Relaxed surfaces of BaCaSn6 (P4/mmm)

Miller indices refer to the conventional cell with roughly a = 4.8 Å, c = 9.5 Å. A slab's termination, or an adsorbate's site, needn't be the most stable one. Unless it was free, the lattice is the bulk crystal's, which may come from another functional.

A (112) slab (4 Ba, 4 Ca and 24 Sn atoms), relaxed in LDA with the first 16 atoms held:
32
Lattice="6.715 0 0 0 11.5723 0 0 0 24.1295" pbc="T T F"
Sn 1.679 2.746 10.634
Sn 5.036 2.746 10.634
Sn 0 5.728 10.698
Ba 3.358 5.728 10.698
Ca 0 11.514 10.698
Sn 3.358 11.514 10.698
Sn 1.679 8.709 10.761
Sn 5.036 8.709 10.761
Sn 1.679 0.798 13.369
Sn 5.036 0.798 13.369
Ba 0 3.779 13.432
Sn 3.358 3.779 13.432
Sn 0 9.565 13.432
Ca 3.358 9.565 13.432
Sn 1.679 6.761 13.495
Sn 5.036 6.761 13.495
Ba 0 7.647 7.825
Sn 0 1.867 8.03
Sn 1.493 4.498 8.041
Sn 5.222 4.498 8.041
Ca 3.358 1.873 8.06
Sn 1.797 10.625 8.1
Sn 4.918 10.625 8.1
Sn 3.358 8.058 8.169
Sn 0 1.449 15.96
Sn 1.56 10.454 16.03
Sn 5.155 10.454 16.03
Sn 1.865 5.008 16.089
Sn 4.85 5.008 16.089
Ca 0 7.633 16.069
Sn 3.358 7.64 16.099
Ba 3.358 1.86 16.304

A (001) slab (2 Ba, 2 Ca and 12 Sn atoms), relaxed in LDA with the first 8 atoms held:
16
Lattice="4.7482 0 0 0 4.7482 0 0 0 32.1847" pbc="T T F"
Ca 0 0 12.612
Sn 2.374 2.374 12.612
Sn 2.374 0 14.86
Sn 0 2.374 14.86
Ba 0 0 17.325
Sn 2.374 2.374 17.325
Sn 2.374 0 19.79
Sn 0 2.374 19.79
Ba 0 0 7.748
Sn 2.374 2.374 8.334
Sn 2.374 0 10.334
Sn 0 2.374 10.334
Ca 0 0 21.966
Sn 2.374 2.374 22.266
Sn 2.374 0 24.394
Sn 0 2.374 24.394

A (113) slab (5 Ba, 5 Ca and 30 Sn atoms), relaxed in LDA with the first 14 atoms held:
40
Lattice="6.715 0 0 3.3575 13.7943 0 0 0 26.617" pbc="T T F"
Sn 3.358 6.439 11.835
Ba 6.715 6.439 11.835
Sn 5.036 9.349 12.488
Sn 8.394 9.349 12.488
Ca 3.358 12.111 12.982
Sn 6.715 12.111 12.982
Sn 1.679 1.078 13.476
Sn 5.036 1.078 13.476
Ba 3.358 3.988 14.129
Sn 6.715 3.988 14.129
Sn 1.679 6.898 14.782
Sn 5.036 6.898 14.782
Sn 3.358 9.659 15.276
Ca 6.715 9.659 15.276
Sn 1.562 0.196 8.107
Sn 5.15 0.19 8.107
Sn 3.354 2.914 8.396
Ca 6.71 3.07 8.451
Sn 1.877 5.593 8.991
Sn 4.83 5.598 9.005
Ba 3.353 8.826 9.367
Sn 6.71 9.311 9.816
Sn 5.064 11.804 10.163
Sn 8.36 11.801 10.168
Sn 6.714 0.791 10.693
Ca 3.356 0.722 10.858
Sn 1.734 3.503 11.194
Sn 4.983 3.497 11.198
Sn 5.026 12.405 15.791
Sn 8.403 12.404 15.791
Sn 3.36 1.17 16.123
Ba 6.718 1.628 16.561
Sn 1.504 4.754 16.994
Sn 5.221 4.751 16.989
Ca 3.361 7.314 17.502
Sn 6.72 7.266 17.559
Sn 4.945 10.062 18.042
Sn 8.491 10.062 18.042
Sn 3.36 12.533 18.442
Ba 6.717 12.906 18.827

A (110) slab (4 Ba, 4 Ca and 24 Sn atoms), relaxed in LDA with the first 12 atoms held:
32
Lattice="6.715 0 0 0 9.4248 0 0 0 29.23" pbc="T T F"
Ba 0 0 12.936
Sn 3.358 0 12.936
Ca 0 4.712 12.936
Sn 3.358 4.712 12.936
Sn 1.679 2.465 14.615
Sn 5.036 2.465 14.615
Sn 1.679 6.96 14.615
Sn 5.036 6.96 14.615
Sn 0 0 16.294
Ba 3.358 0 16.294
Sn 0 4.712 16.294
Ca 3.358 4.712 16.294
Sn 1.467 6.737 8.13
Sn 5.248 6.737 8.13
Ba 3.358 0.075 9.397
Sn 0 8.974 9.435
Sn 0 4.554 9.692
Ca 3.358 4.684 9.694
Sn 1.7 6.983 11.24
Sn 5.015 6.983 11.24
Sn 1.751 2.461 11.35
Sn 4.964 2.461 11.35
Sn 1.606 6.964 17.88
Sn 5.109 6.964 17.88
Sn 1.657 2.442 17.99
Sn 5.058 2.442 17.99
Ca 0 4.741 19.536
Sn 3.358 4.871 19.538
Sn 3.358 0.45 19.795
Ba 0 9.35 19.833
Sn 1.891 2.688 21.1
Sn 4.825 2.688 21.1
